Relaxed surfaces of BeSiAs2 (I-42d)

Miller indices refer to the conventional cell with roughly a = 5.3 Å, c = 10.7 Å. A slab's termination, or an adsorbate's site, needn't be the most stable one. Unless it was free, the lattice is the bulk crystal's, which may come from another functional.

A (116) slab (28 As, 14 Be and 14 Si atoms), relaxed in r2SCAN with the first 24 atoms held:
56
Lattice="7.5437 0 0 0 12.505 0 0 0 23.9418" pbc="T T F"
Si 0 2.266 10.151
Be 3.772 2.266 10.151
Si 1.886 8.518 10.151
Be 5.658 8.518 10.151
As 0.064 4.597 10.525
As 1.822 10.849 10.525
As 3.708 4.481 10.58
As 5.722 10.734 10.58
Be 1.886 5.105 11.757
Si 5.658 5.105 11.757
Be 0 11.358 11.757
Si 3.772 11.358 11.757
As 3.836 1.183 12.131
As 5.594 7.436 12.131
As 7.48 1.068 12.185
As 1.95 7.32 12.185
Si 1.886 1.692 13.362
Be 5.658 1.692 13.362
Si 0 7.945 13.362
Be 3.772 7.945 13.362
As 1.822 4.023 13.736
As 0.064 10.275 13.736
As 5.722 3.907 13.791
As 3.708 10.16 13.791
As 5.701 5.293 7.092
As 3.729 11.545 7.092
As 1.901 5.315 7.165
As 7.529 11.567 7.165
Si 1.024 3.262 7.473
Be 6.315 3.276 7.5
Si 0.862 9.514 7.473
Be 3.115 9.529 7.5
Be 7.487 5.646 8.425
Be 1.943 11.899 8.425
Si 3.864 5.606 8.452
Si 5.566 11.859 8.452
As 5.585 1.719 8.936
As 3.845 7.972 8.936
As 1.958 1.666 8.957
As 7.471 7.918 8.957
Be 0.054 4.389 14.98
Be 1.832 10.642 14.98
Si 3.707 4.478 15.055
Si 5.723 10.731 15.055
As 1.986 0.344 15.383
As 5.627 0.649 15.448
As 7.444 6.597 15.383
As 3.802 6.902 15.448
Si 0.145 1.48 16.199
Be 3.691 1.472 16.19
Si 1.74 7.732 16.199
Be 5.739 7.724 16.19
As 3.21 3.395 17.127
As 0.674 3.486 17.107
As 6.22 9.648 17.127
As 1.212 9.738 17.107
